Relaxed surfaces of Ba3MoN4 (Pbca)

Miller indices refer to the conventional cell with roughly a = 10.9 Å, b = 10.3 Å, c = 12.2 Å. A slab's termination, or an adsorbate's site, needn't be the most stable one. Unless it was free, the lattice is the bulk crystal's, which may come from another functional.

A (102) slab (48 Ba, 16 Mo and 64 N atoms), relaxed in r2SCAN:
128
Lattice="10.3992 0 0 0 24.9309 0 0 0 26.2415" pbc="T T F"
Ba 7.545 0.117 8.028
Ba 8.054 12.582 8.028
Ba 8.105 6.347 8.225
N 8.963 8.918 8.197
Ba 7.493 18.812 8.225
N 6.635 21.384 8.197
N 8.501 2.534 8.298
N 7.098 15 8.298
N 6.066 4.378 8.942
N 9.533 16.844 8.942
Ba 1.014 8.768 9.125
Ba 4.186 21.234 9.125
Ba 3.882 2.608 9.53
Mo 7.264 3.103 9.539
Ba 0.218 3.475 9.53
Ba 1.318 15.074 9.53
Mo 8.335 15.569 9.539
Ba 4.982 15.94 9.53
Mo 8.167 9.304 9.793
Mo 7.432 21.77 9.793
N 6.265 1.536 9.886
N 0.47 6.13 9.915
Ba 4.701 9.687 9.91
N 7.256 10.961 9.859
N 9.334 14.001 9.886
N 4.729 18.596 9.915
Ba 0.499 22.152 9.91
N 8.343 23.426 9.859
N 7.005 7.861 10.093
N 8.594 20.326 10.093
N 2.176 11.16 10.172
N 3.024 23.626 10.172
N 1.384 1.385 10.774
N 3.031 7.584 10.8
N 3.816 13.85 10.774
N 2.169 20.049 10.8
Ba 5.337 5.941 10.91
Ba 10.262 18.407 10.91
N 8.297 3.767 10.986
N 7.301 16.233 10.986
N 2.882 4.508 11.138
Mo 1.901 6.122 11.127
N 9.526 9.231 11.085
N 2.317 16.974 11.138
Mo 3.298 18.588 11.127
N 6.072 21.696 11.085
Ba 10.065 11.866 11.328
Ba 5.534 24.332 11.328
Mo 3.108 12.219 11.379
Mo 2.092 24.685 11.379
Ba 9.143 0.649 11.501
Ba 6.456 13.114 11.501
Ba 8.98 6.54 11.895
Ba 6.619 19.005 11.895
N 4.5 11.149 12.063
N 0.7 23.615 12.063
N 3.214 0.197 12.8
N 1.171 6.476 12.792
Ba 1.992 9.126 12.799
N 1.985 12.663 12.8
N 4.029 18.941 12.792
Ba 3.208 21.591 12.799
Ba 1.975 2.779 13.058
Ba 3.224 15.245 13.058
Ba 7.175 9.686 13.183
Ba 8.424 22.152 13.183
Ba 7.191 3.34 13.442
N 6.37 5.99 13.449
N 8.414 12.268 13.441
Ba 8.408 15.805 13.442
N 9.228 18.455 13.449
N 7.185 24.734 13.441
N 9.699 1.316 14.178
N 5.9 13.782 14.178
Ba 3.781 5.926 14.347
Ba 1.419 18.391 14.347
Ba 3.943 11.817 14.74
Ba 1.256 24.282 14.74
Mo 8.307 0.246 14.863
Ba 4.865 0.599 14.913
Mo 7.291 12.712 14.863
Ba 0.335 13.065 14.913
Mo 7.101 6.343 15.115
N 8.082 7.957 15.103
Mo 8.498 18.808 15.115
N 7.517 20.423 15.103
N 4.327 3.235 15.156
N 0.873 15.7 15.156
Ba 0.138 6.524 15.331
N 3.098 8.698 15.256
Ba 5.062 18.99 15.331
N 2.102 21.163 15.256
N 8.23 4.882 15.442
N 7.369 17.347 15.442
N 6.583 11.08 15.468
N 9.016 23.546 15.468
N 7.375 1.305 16.069
N 1.805 4.605 16.149
N 8.223 13.77 16.069
N 3.394 17.07 16.149
Ba 9.9 2.779 16.332
N 5.67 6.335 16.326
Ba 5.699 15.244 16.332
N 9.929 18.8 16.326
N 2.056 1.505 16.383
Mo 2.968 3.161 16.448
N 1.065 10.93 16.355
N 3.144 13.97 16.383
Mo 2.232 15.626 16.448
N 4.135 23.395 16.355
Ba 5.417 8.991 16.711
Mo 2.064 9.362 16.702
Ba 9.082 9.857 16.711
Ba 10.181 21.456 16.711
Mo 3.136 21.828 16.702
Ba 6.517 22.323 16.711
Ba 6.213 3.697 17.117
Ba 9.385 16.162 17.117
N 0.866 8.087 17.299
N 4.333 20.553 17.299
N 3.302 9.931 17.944
N 1.898 22.397 17.944
N 3.764 3.547 18.045
Ba 2.906 6.119 18.017
N 1.436 16.012 18.045
Ba 2.294 18.584 18.017
Ba 2.346 12.348 18.213
Ba 2.854 24.814 18.213

A (010) slab (24 Ba, 8 Mo and 32 N atoms), relaxed in r2SCAN:
64
Lattice="10.8785 0 0 0 12.1731 0 0 0 25.5491" pbc="T T F"
Ba 4.091 7.266 8.027
Ba 9.53 10.994 8.027
N 1.709 6.174 8.501
N 7.148 12.086 8.501
N 10.705 8.747 8.896
N 5.265 9.513 8.896
Ba 5.286 1.816 9.043
Ba 10.726 4.271 9.043
N 10.785 0.351 9.624
N 5.346 5.736 9.624
Mo 0.988 7.471 9.615
Mo 6.427 10.789 9.615
Ba 8.434 7.564 9.763
Ba 2.995 10.696 9.763
N 2.69 2.005 9.864
N 8.129 4.082 9.864
N 2.403 8.254 10.59
N 7.842 10.006 10.59
Mo 1.131 1.329 10.66
Ba 8.512 1.495 10.73
Ba 3.072 4.592 10.73
Mo 6.57 4.758 10.66
N 10.783 6.49 10.794
N 5.344 11.769 10.794
N 0.142 2.735 11.392
N 5.582 3.351 11.392
Ba 5.095 7.847 11.538
Ba 10.534 10.413 11.538
N 1.644 0.186 12.046
N 7.084 5.901 12.046
Ba 4.077 1.29 12.473
Ba 9.516 4.796 12.473
Ba 1.362 7.377 13.076
Ba 6.801 10.883 13.076
N 3.795 6.272 13.503
N 9.234 11.987 13.503
Ba 0.345 1.76 14.011
Ba 5.784 4.326 14.011
N 5.297 8.822 14.157
N 10.736 9.438 14.157
N 5.535 0.404 14.755
N 0.095 5.683 14.755
Ba 7.806 7.581 14.82
Ba 2.367 10.679 14.82
Mo 4.309 7.415 14.889
Mo 9.748 10.844 14.889
N 3.036 2.167 14.959
N 8.476 3.92 14.959
N 2.75 8.091 15.686
N 8.189 10.168 15.686
Ba 7.884 1.477 15.786
Ba 2.445 4.609 15.786
Mo 4.451 1.385 15.934
Mo 9.89 4.702 15.934
N 5.533 6.437 15.925
N 0.094 11.822 15.925
Ba 0.153 7.902 16.506
Ba 5.592 10.357 16.506
N 5.613 2.66 16.653
N 0.174 3.426 16.653
N 3.73 0.087 17.048
N 9.17 5.999 17.048
Ba 1.348 1.179 17.522
Ba 6.787 4.907 17.522

A (210) slab (72 Ba, 24 Mo and 96 N atoms), relaxed in r2SCAN:
192
Lattice="12.1731 0 0 0 23.4716 0 0 0 29.6068" pbc="T T F"
Ba 1.534 8.497 8.051
Ba 4.552 20.232 8.051
N 5.05 8.84 8.219
N 1.037 20.576 8.219
Ba 5.162 6.2 8.523
Ba 0.925 17.936 8.523
Ba 4.722 0.249 8.641
N 4.044 3.287 8.636
Ba 1.364 11.985 8.641
N 2.042 15.023 8.636
Ba 7.257 10.597 8.662
Ba 11.002 22.333 8.662
Ba 7.928 2.511 8.754
Ba 10.331 14.246 8.754
N 8.98 8.419 8.877
N 11.725 10.082 8.934
N 9.28 20.155 8.877
N 6.535 21.818 8.934
N 0.175 1.729 9.124
Ba 1.546 3.915 9.103
N 5.911 13.465 9.124
Ba 4.541 15.65 9.103
N 12.003 7.173 9.189
N 6.256 18.909 9.189
N 9.902 3.667 9.546
Mo 10.712 8.548 9.458
N 8.357 15.403 9.546
Mo 7.547 20.284 9.458
Mo 4.385 9.179 9.869
N 2.848 10.292 9.877
Mo 1.702 20.914 9.869
N 3.238 22.027 9.877
N 9.563 0.887 10.218
Mo 10.873 2.214 10.159
N 8.697 12.622 10.218
Mo 7.387 13.95 10.159
Mo 4.783 3.252 10.325
Mo 1.303 14.988 10.325
N 5.949 4.69 10.489
N 3.845 7.491 10.503
N 0.138 16.426 10.489
N 2.242 19.227 10.503
N 5.76 1.654 10.635
N 0.326 13.389 10.635
N 5.752 10.014 10.869
N 0.334 21.75 10.869
Ba 1.804 0.704 10.976
Ba 4.283 12.44 10.976
Ba 10.876 5.597 11.196
Ba 7.765 7.833 11.154
Ba 7.384 17.333 11.196
Ba 10.495 19.568 11.154
N 10.471 8.61 11.312
Ba 10.796 11.343 11.331
N 7.788 20.346 11.312
Ba 7.464 23.079 11.331
N 3.381 3.402 11.554
N 2.706 15.138 11.554
Ba 1.322 8.525 11.675
Ba 4.764 20.261 11.675
N 11.521 2.658 11.859
N 6.738 14.393 11.859
Ba 7.922 3.433 12.146
Ba 10.337 15.169 12.146
Ba 4.369 5.855 12.528
Ba 1.718 17.591 12.528
N 8.759 5.893 12.881
N 9.501 17.629 12.881
N 0.465 6.267 13.234
N 5.622 18.003 13.234
Ba 10.684 0.656 13.354
Ba 4.712 1.587 13.444
Ba 1.282 3.59 13.429
Ba 4.758 9.502 13.402
Ba 7.575 12.391 13.354
Ba 1.375 13.323 13.444
Ba 4.804 15.326 13.429
Ba 1.328 21.238 13.402
N 2.263 0.533 13.68
N 12.002 10.758 13.719
N 3.823 12.269 13.68
N 6.258 22.494 13.719
N 8.226 1.373 13.996
N 6.505 7.579 13.956
Ba 10.462 8.212 13.988
N 10.033 13.109 13.996
N 11.754 19.315 13.956
Ba 7.798 19.948 13.988
N 6.368 4.569 14.154
Mo 7.514 6.045 14.243
N 2.705 8.012 14.217
N 11.892 16.305 14.154
Mo 10.746 17.78 14.243
N 3.382 19.748 14.217
Mo 1.387 6.815 14.751
Mo 4.699 18.551 14.751
Mo 10.786 11.615 14.856
Mo 7.474 23.35 14.856
Mo 1.427 0.649 15.364
N 9.468 10.418 15.39
Mo 4.659 12.385 15.364
N 8.791 22.154 15.39
N 0.281 2.125 15.453
N 5.805 13.861 15.453
N 2.14 5.321 15.611
Ba 1.711 10.218 15.619
N 3.947 17.057 15.611
Ba 4.375 21.954 15.619
N 5.668 10.85 15.651
N 0.419 22.586 15.651
N 8.35 6.16 15.927
N 0.171 7.672 15.888
N 9.91 17.896 15.927
N 5.915 19.408 15.888
Ba 7.369 3.104 16.178
Ba 10.798 5.107 16.162
Ba 7.415 8.928 16.205
Ba 10.891 14.84 16.178
Ba 7.461 16.843 16.162
Ba 10.845 20.664 16.205
Ba 4.598 6.038 16.253
Ba 1.489 17.774 16.253
N 6.551 0.426 16.373
N 11.709 12.162 16.373
N 2.672 0.801 16.726
N 3.414 12.536 16.726
Ba 10.455 0.839 17.079
Ba 7.804 12.575 17.079
Ba 1.836 3.261 17.461
Ba 4.251 14.997 17.461
N 5.435 4.036 17.748
N 0.652 15.772 17.748
Ba 10.851 9.904 17.931
Ba 7.409 21.64 17.931
N 9.467 3.292 18.052
N 8.792 15.028 18.052
Ba 1.377 7.086 18.276
N 1.702 9.82 18.295
Ba 4.709 18.822 18.276
N 4.385 21.555 18.295
Ba 4.789 1.097 18.411
Ba 1.297 12.833 18.411
Ba 4.408 10.597 18.452
Ba 1.678 22.333 18.452
Ba 7.89 5.99 18.631
Ba 10.369 17.726 18.631
N 6.421 8.416 18.738
N 11.839 20.152 18.738
N 11.847 5.04 18.972
N 6.413 16.776 18.972
N 12.036 2.004 19.118
N 8.328 10.939 19.103
N 6.224 13.739 19.118
N 9.931 22.675 19.103
Mo 10.87 3.442 19.281
Mo 7.39 15.178 19.281
Mo 4.787 4.48 19.448
N 3.476 5.807 19.389
Mo 1.3 16.215 19.448
N 2.61 17.543 19.389
N 9.325 8.138 19.729
Mo 7.788 9.251 19.737
N 8.935 19.874 19.729
Mo 10.471 20.987 19.737
N 3.816 3.027 20.061
Mo 1.461 9.881 20.149
N 2.271 14.762 20.061
Mo 4.626 21.617 20.149
N 0.17 11.257 20.418
N 5.917 22.992 20.418
Ba 7.632 2.779 20.504
N 6.262 4.964 20.483
Ba 10.627 14.515 20.504
N 11.998 16.7 20.483
N 0.449 8.348 20.672
N 3.193 10.01 20.73
N 5.638 20.083 20.672
N 2.893 21.746 20.73
Ba 1.842 4.183 20.853
Ba 4.916 7.833 20.945
Ba 4.245 15.919 20.853
Ba 1.171 19.568 20.945
N 10.131 3.407 20.971
Ba 10.809 6.445 20.966
N 8.129 15.143 20.971
Ba 7.451 18.181 20.966
Ba 11.248 0.494 21.084
Ba 7.011 12.23 21.084
N 7.123 9.589 21.388
N 11.136 21.325 21.388
Ba 10.639 9.933 21.556
Ba 7.621 21.669 21.556

A (021) slab (72 Ba, 24 Mo and 96 N atoms), relaxed in r2SCAN:
192
Lattice="10.8785 0 0 0 26.4741 0 0 0 30.9529" pbc="T T F"
N 5.654 3.735 8.278
N 10.664 16.972 8.278
Ba 5.462 1.223 8.845
Ba 10.855 14.46 8.845
Ba 1.05 10.415 8.938
Ba 4.39 23.652 8.938
Ba 5.189 7.392 9.033
Ba 0.25 20.629 9.033
N 3.099 5.438 9.252
N 2.34 18.675 9.252
N 3.344 9.421 9.36
N 2.095 22.658 9.36
Mo 4.432 4.196 9.572
Ba 7.787 4.449 9.625
Mo 1.007 17.433 9.572
Ba 8.531 17.687 9.625
N 7.888 7.156 9.844
N 8.43 20.394 9.844
N 3.742 2.567 10.249
N 10.714 8.669 10.166
N 1.697 15.804 10.249
N 5.604 21.906 10.166
Ba 9.611 0.517 10.551
N 5.372 11.588 10.599
Ba 6.706 13.755 10.551
N 0.067 24.825 10.599
Ba 1.31 3.581 10.721
Mo 9.517 7.327 10.736
N 0.088 12.37 10.671
Ba 4.129 16.818 10.721
Mo 6.801 20.564 10.736
N 5.351 25.607 10.671
Ba 2.08 7.208 10.812
Ba 3.36 20.445 10.812
N 5.568 4.928 10.867
N 10.407 5.701 10.88
Ba 7.617 10.038 10.889
Mo 4.174 10.181 10.853
N 10.75 18.165 10.867
N 5.911 18.938 10.88
Ba 8.701 23.275 10.889
Mo 1.266 23.418 10.853
N 7.15 1.517 11.046
N 9.167 14.754 11.046
N 5.242 8.807 11.524
N 0.198 22.044 11.524
Mo 9.82 13.216 11.874
Mo 6.497 26.453 11.874
Ba 2.413 13.184 11.98
Ba 3.026 26.421 11.98
N 2.934 10.604 12.183
N 2.505 23.841 12.183
Ba 6.633 6.677 12.438
N 8.335 12.199 12.441
Ba 9.684 19.914 12.438
N 7.982 25.436 12.441
N 10.757 1.701 12.493
N 9.07 7.844 12.485
N 5.561 14.938 12.493
N 7.248 21.081 12.485
Ba 0.178 9.88 12.583
Ba 5.261 23.117 12.583
Ba 4.958 3.135 12.71
Ba 0.481 16.372 12.71
N 5.471 0.422 13.39
N 2.211 3.428 13.371
N 10.846 13.66 13.39
N 3.228 16.665 13.371
Ba 10.406 5.576 13.566
Ba 5.912 18.813 13.566
Ba 5.639 12.104 13.715
Ba 10.678 25.341 13.715
N 1.476 7.616 13.814
N 3.963 20.853 13.814
Ba 8.363 2.233 13.913
Ba 7.954 15.47 13.913
Mo 0.943 2.192 13.959
Ba 3.901 8.717 13.981
Mo 4.496 15.429 13.959
Ba 1.538 21.954 13.981
N 7.728 4.774 14.311
N 8.589 18.011 14.311
N 1.658 0.64 14.729
N 3.782 13.877 14.729
N 5.187 6.423 14.831
N 0.253 19.66 14.831
N 10.663 2.932 15.198
Ba 9.473 12.045 15.205
N 5.655 16.169 15.198
Ba 6.845 25.282 15.205
N 10.624 9.657 15.301
N 5.694 22.894 15.301
Ba 2.874 5.119 15.436
Ba 2.565 18.356 15.436
Mo 6.288 5.071 15.478
Ba 8.313 8.118 15.517
Mo 0.849 8.166 15.475
Mo 10.03 18.308 15.478
Mo 4.59 21.403 15.475
Ba 8.005 21.355 15.517
Ba 4.033 1.192 15.748
N 5.184 3.58 15.652
Ba 1.406 14.429 15.748
N 0.255 16.817 15.652
N 5.224 10.305 15.755
N 0.215 23.542 15.755
N 10.626 6.814 16.122
N 5.692 20.051 16.122
N 7.097 12.597 16.224
N 9.221 25.834 16.224
N 2.289 8.463 16.642
N 3.15 21.7 16.642
Ba 9.34 4.52 16.972
Ba 2.924 11.004 17.04
Mo 6.383 11.045 16.994
Ba 6.977 17.757 16.972
Ba 2.515 24.241 17.04
Mo 9.935 24.282 16.994
N 6.915 5.621 17.139
N 9.403 18.858 17.139
Ba 0.2 1.133 17.238
Ba 5.239 14.37 17.238
Ba 4.967 7.661 17.387
Ba 0.473 20.898 17.387
N 7.65 9.809 17.582
N 0.032 12.815 17.563
N 8.667 23.046 17.582
N 5.407 26.052 17.563
Ba 10.397 10.102 18.243
Ba 5.92 23.339 18.243
Ba 5.617 3.357 18.37
Ba 10.7 16.594 18.37
N 2.896 1.038 18.512
N 3.63 5.393 18.468
Ba 1.194 6.561 18.515
N 5.318 11.536 18.46
N 2.543 14.275 18.512
N 1.809 18.63 18.468
Ba 4.245 19.798 18.515
N 0.121 24.774 18.46
N 8.373 2.633 18.77
N 7.944 15.87 18.77
Ba 7.852 0.053 18.973
Ba 8.465 13.29 18.973
Mo 4.381 0.022 19.079
Mo 1.058 13.259 19.079
N 10.681 4.43 19.429
N 5.637 17.667 19.429
N 1.711 11.72 19.907
N 3.728 24.958 19.907
Mo 9.613 3.056 20.1
Ba 2.178 3.199 20.064
Ba 7.519 6.03 20.141
N 4.968 7.536 20.072
N 0.129 8.309 20.086
Mo 6.705 16.293 20.1
Ba 3.261 16.436 20.064
Ba 8.799 19.267 20.141
N 0.471 20.773 20.072
N 5.311 21.546 20.086
Mo 4.077 5.91 20.217
Ba 6.749 9.656 20.232
Mo 1.362 19.147 20.217
Ba 9.569 22.893 20.232
N 5.527 0.867 20.282
N 10.79 14.104 20.282
N 10.812 1.649 20.354
Ba 4.172 12.72 20.402
N 5.506 14.886 20.354
Ba 1.267 25.957 20.402
N 9.182 10.671 20.704
N 7.136 23.908 20.704
N 5.274 4.568 20.787
N 0.165 17.805 20.787
N 2.448 6.081 21.109
N 2.991 19.318 21.109
Ba 2.347 8.788 21.328
Ba 3.092 22.025 21.328
Mo 9.871 9.041 21.381
Mo 6.447 22.278 21.381
N 8.783 3.816 21.593
N 7.534 17.053 21.593
N 8.539 7.799 21.701
N 7.779 21.036 21.701
Ba 10.628 5.845 21.92
Ba 5.69 19.082 21.92
Ba 6.489 2.822 22.015
Ba 9.829 16.059 22.015
Ba 0.023 12.014 22.108
Ba 5.416 25.251 22.108
N 0.215 9.502 22.675
N 5.225 22.739 22.675

A (111) slab (48 Ba, 16 Mo and 64 N atoms), relaxed in r2SCAN with the first 68 atoms held:
128
Lattice="15.0494 0 0 7.1859 14.307 0 0 0 31.0626" pbc="T T F"
Mo 5.008 2.365 12.257
Ba 18.977 13.192 12.264
Mo 9.364 5.534 12.41
Ba 17.63 9.014 12.403
Ba 11.904 12.965 12.631
N 20.025 10.622 12.738
N 8.907 3.803 12.945
N 8.026 6.706 12.936
N 15.608 6.677 12.982
Ba 7.603 12.422 12.959
N 11.046 6.031 13.073
Ba 2.837 5.099 13.233
Mo 14.042 1.607 13.484
N 15.385 2.893 13.67
Mo 16.126 11.881 13.716
Ba 13.586 5.05 13.865
Ba 6.422 8.656 13.853
N 11.453 10.381 13.877
N 14.444 12.697 13.863
N 12.432 2.366 14.047
N 5.001 2.32 14.123
Ba 6.513 4.823 14.232
Ba 7.49 1.052 14.264
Ba 2.38 1.256 14.253
N 3.883 7.353 14.296
N 14.421 0.075 14.497
N 8.5 10.28 14.516
N 9.882 12.905 14.482
N 17.464 12.876 14.528
N 16.118 10.233 14.592
Mo 10.11 11.123 14.943
Ba 10.354 3.686 15.202
Ba 10.814 7.582 15.274
Ba 15.923 7.664 15.461
Ba 13.498 10.593 15.602
Ba 18.607 10.674 15.789
Ba 11.881 0.263 15.861
Mo 4.262 7.134 16.119
N 11.958 5.381 16.535
N 5.871 7.977 16.546
N 13.303 8.024 16.47
N 7.814 3.874 16.565
N 4.49 5.352 16.581
Ba 4.806 2.694 16.809
Ba 14.746 2.897 16.798
N 10.489 10.904 16.767
Ba 7.859 13.433 16.831
N 2.185 1.63 16.94
N 9.803 1.583 17.015
N 14.978 5.56 17.2
N 17.968 7.876 17.186
Ba 7.949 9.6 17.209
Ba 15.836 13.207 17.198
Mo 13.295 6.376 17.347
N 6.851 1.056 17.392
Mo 8.193 2.342 17.578
Ba 11.535 13.157 17.83
N 18.375 12.226 17.989
N 13.328 0.147 18.118
Ba 6.769 5.835 18.104
N 6.346 11.551 18.127
N 13.814 11.579 18.081
N 9.397 7.634 18.324
Ba 17.517 5.291 18.431
Ba 11.791 9.242 18.66
Mo 20.058 12.723 18.653
Mo 2.178 1.584 18.805
Ba 10.444 5.065 18.799
N 10.641 10.969 8.251
Ba 8.336 11.473 9.03
Ba 17.76 6.969 9.114
Ba 17.605 10.899 9.418
Mo 11.409 10.897 9.867
Ba 11.779 6.686 10.04
N 19.89 11.787 10.042
N 15.677 7.86 10.205
N 19.173 8.974 10.272
N 13.066 11.757 10.39
N 9.28 5.571 10.55
N 11.71 9.136 10.501
Ba 7.743 3.203 10.636
Ba 6.897 6.971 10.564
Ba 14.752 13.402 10.644
N 16.9 5.321 10.752
N 7.118 9.633 10.777
Ba 16.014 2.77 10.887
Mo 5.362 10.262 10.934
N 10.02 11.554 10.935
N 13.83 5.188 11.038
Mo 15.381 6.286 11.199
Ba 11.948 3.174 11.454
N 13.783 1.305 11.678
N 5.603 4.088 11.719
Ba 13.913 9.624 11.737
N 6.409 1.19 11.765
N 3.288 1.893 11.816
N 16.613 11.682 11.866
Ba 9.669 9.187 12.144
Ba 4.703 9.07 18.918
N 3.898 2.056 19.246
N 12.809 6.575 19.197
N 15.826 2.76 19.298
Ba 15.509 8.632 19.325
N 8.769 14.168 19.343
N 8.452 2.644 19.385
Ba 10.288 0.775 19.609
Mo 14.04 11.97 19.863
N 15.591 13.068 20.025
N 4.352 6.702 20.127
Mo 9.01 7.994 20.128
Ba 6.221 1.179 20.176
N 7.254 8.623 20.286
N 12.522 12.935 20.311
Ba 14.492 0.747 20.426
Ba 14.669 4.854 20.419
Ba 7.474 11.285 20.499
N 20.141 12.685 20.513
N 17.711 9.121 20.562
N 16.355 6.5 20.673
N 10.249 9.283 20.79
N 13.745 10.397 20.858
N 9.531 6.469 21.02
Ba 17.642 11.57 21.022
Mo 18.012 7.36 21.196
Ba 11.816 7.358 21.645
Ba 11.661 11.288 21.949
Ba 6.036 6.784 22.032
N 3.731 7.287 22.812

A (111) slab (72 Ba, 24 Mo and 96 N atoms), relaxed in r2SCAN with the first 66 atoms held:
192
Lattice="15.0494 0 0 7.1859 14.307 0 0 0 37.4585" pbc="T T F"
Ba 15.923 7.664 15.461
Ba 13.498 10.593 15.602
Ba 18.607 10.674 15.789
Ba 11.881 0.263 15.861
Mo 4.262 7.134 16.119
N 11.958 5.381 16.535
N 5.871 7.977 16.546
N 13.303 8.024 16.47
N 7.814 3.874 16.565
N 4.49 5.352 16.581
Ba 4.806 2.694 16.809
Ba 14.746 2.897 16.798
N 10.489 10.904 16.767
Ba 7.859 13.433 16.831
N 2.185 1.63 16.94
N 9.803 1.583 17.015
N 14.978 5.56 17.2
N 17.968 7.876 17.186
Ba 7.949 9.6 17.209
Ba 15.836 13.207 17.198
Mo 13.295 6.376 17.347
N 6.851 1.056 17.392
Mo 8.193 2.342 17.578
Ba 11.535 13.157 17.83
N 18.375 12.226 17.989
N 13.328 0.147 18.118
Ba 6.769 5.835 18.104
N 6.346 11.551 18.127
N 13.814 11.579 18.081
N 9.397 7.634 18.324
Ba 17.517 5.291 18.431
Ba 11.791 9.242 18.66
Mo 20.058 12.723 18.653
Mo 2.178 1.584 18.805
Ba 10.444 5.065 18.799
Ba 4.718 9.015 19.027
N 12.839 6.673 19.134
N 15.889 2.756 19.331
N 8.907 14.16 19.341
N 8.422 2.728 19.378
Ba 15.467 8.472 19.355
N 3.86 2.081 19.469
Ba 10.7 1.15 19.628
Mo 14.042 11.965 19.88
Mo 8.94 7.931 20.112
N 15.385 13.251 20.066
Ba 14.286 4.707 20.249
Ba 6.4 1.1 20.261
N 4.267 6.431 20.273
N 7.258 8.747 20.259
N 12.432 12.724 20.443
N 20.05 12.677 20.519
Ba 14.376 0.874 20.628
Ba 17.43 11.613 20.649
N 11.746 3.403 20.692
Ba 7.49 11.41 20.66
N 16.364 6.33 20.912
N 10.278 8.926 20.924
N 17.745 8.955 20.877
N 14.421 10.433 20.893
N 8.932 6.283 20.988
Mo 17.974 7.173 21.339
Ba 10.354 14.044 21.598
Ba 3.628 3.633 21.67
Ba 8.737 3.714 21.857
Ba 6.312 6.643 21.998
N 10.512 10.788 8.244
Ba 8.183 11.263 9.012
Ba 17.795 6.822 9.164
Ba 17.503 10.619 9.487
Mo 11.292 10.782 9.853
Ba 11.754 6.627 10.034
N 19.908 11.55 9.99
N 15.737 7.816 10.297
N 12.917 11.704 10.327
N 19.154 8.724 10.4
N 9.244 5.504 10.521
N 11.64 9.055 10.544
Ba 7.719 3.164 10.57
Ba 6.777 6.83 10.597
Ba 14.683 13.317 10.661
N 16.868 5.208 10.777
N 7.089 9.46 10.822
Ba 15.984 2.692 10.869
N 9.898 11.469 10.93
Mo 5.325 10.07 10.966
N 13.813 5.215 11.095
Mo 15.398 6.231 11.26
Ba 11.914 3.201 11.532
N 5.533 4.076 11.642
N 6.354 1.183 11.701
N 13.737 1.314 11.682
N 16.639 11.632 11.723
N 3.262 1.815 11.839
Ba 13.814 9.653 11.782
Mo 4.982 2.356 12.216
Ba 9.612 9.071 12.172
Ba 19.161 13.028 12.163
Mo 9.335 5.461 12.374
Ba 11.657 13.012 12.417
Ba 17.532 8.775 12.555
N 20.022 10.569 12.741
N 8.873 3.709 12.878
N 7.995 6.633 12.939
Ba 7.67 12.28 12.933
N 11.028 5.913 13.021
N 15.693 6.566 13.058
Ba 2.855 4.921 13.224
Mo 14.054 1.595 13.479
N 15.446 2.843 13.635
Mo 16.151 11.898 13.554
N 14.47 12.69 13.599
Ba 6.419 8.621 13.893
N 11.464 10.283 13.947
Ba 13.619 5.096 13.957
N 5.065 2.373 14.093
N 12.503 2.461 14.09
Ba 7.479 1.016 14.165
Ba 2.424 1.21 14.28
Ba 6.473 4.777 14.251
N 3.911 7.304 14.3
N 14.364 0.016 14.449
N 17.451 12.912 14.397
N 16.111 10.272 14.488
N 9.84 12.849 14.451
N 8.507 10.21 14.571
Mo 10.119 11.081 14.951
Ba 10.34 3.669 15.181
Ba 10.821 7.557 15.257
Ba 11.414 6.75 22.202
Ba 11.895 10.638 22.278
Mo 12.116 3.226 22.508
N 13.728 4.097 22.887
N 12.395 1.458 23.007
N 6.124 4.035 22.971
N 7.871 14.291 23.009
N 4.784 1.395 23.061
N 18.324 7.003 23.158
Ba 15.762 9.53 23.208
Ba 19.811 13.097 23.179
Ba 14.756 13.291 23.293
N 9.733 11.846 23.368
N 17.17 11.934 23.365
N 10.771 4.024 23.511
Ba 8.616 9.211 23.501
Ba 15.816 5.686 23.565
N 6.79 11.464 23.824
N 7.765 1.617 23.86
Mo 6.084 2.409 23.905
Mo 8.181 12.712 23.98
Ba 19.38 9.386 24.235
N 6.543 7.741 24.401
N 11.207 8.394 24.437
Ba 14.565 2.027 24.526
N 14.24 7.674 24.519
N 13.362 10.598 24.581
N 2.214 3.738 24.717
Ba 4.703 5.532 24.904
Ba 10.579 1.295 25.042
Mo 12.901 8.846 25.084
Mo 17.254 11.951 25.242
Ba 3.074 1.279 25.295
Ba 12.624 5.236 25.286
N 18.974 12.492 25.619
N 5.596 2.675 25.735
Ba 8.422 4.654 25.677
N 16.702 10.231 25.816
N 8.499 12.993 25.777
N 15.881 13.124 25.758
Ba 10.322 11.106 25.927
Mo 6.837 8.076 26.199
N 8.422 9.092 26.363
N 12.337 2.838 26.529
Mo 16.91 4.237 26.493
N 15.147 4.847 26.637
Ba 6.251 11.615 26.59
N 5.367 9.099 26.682
Ba 7.552 0.99 26.797
N 10.595 5.252 26.915
Ba 15.458 7.477 26.862
N 12.991 8.803 26.937
Ba 14.517 11.143 26.889
N 9.318 2.603 27.131
N 3.081 5.583 27.058
N 6.499 6.491 27.161
Ba 10.481 7.68 27.425
N 2.327 2.757 27.469
Mo 10.943 3.525 27.606
Ba 4.732 3.688 27.971
Ba 4.44 7.485 28.295
Ba 14.052 3.044 28.446
N 11.723 3.519 29.214
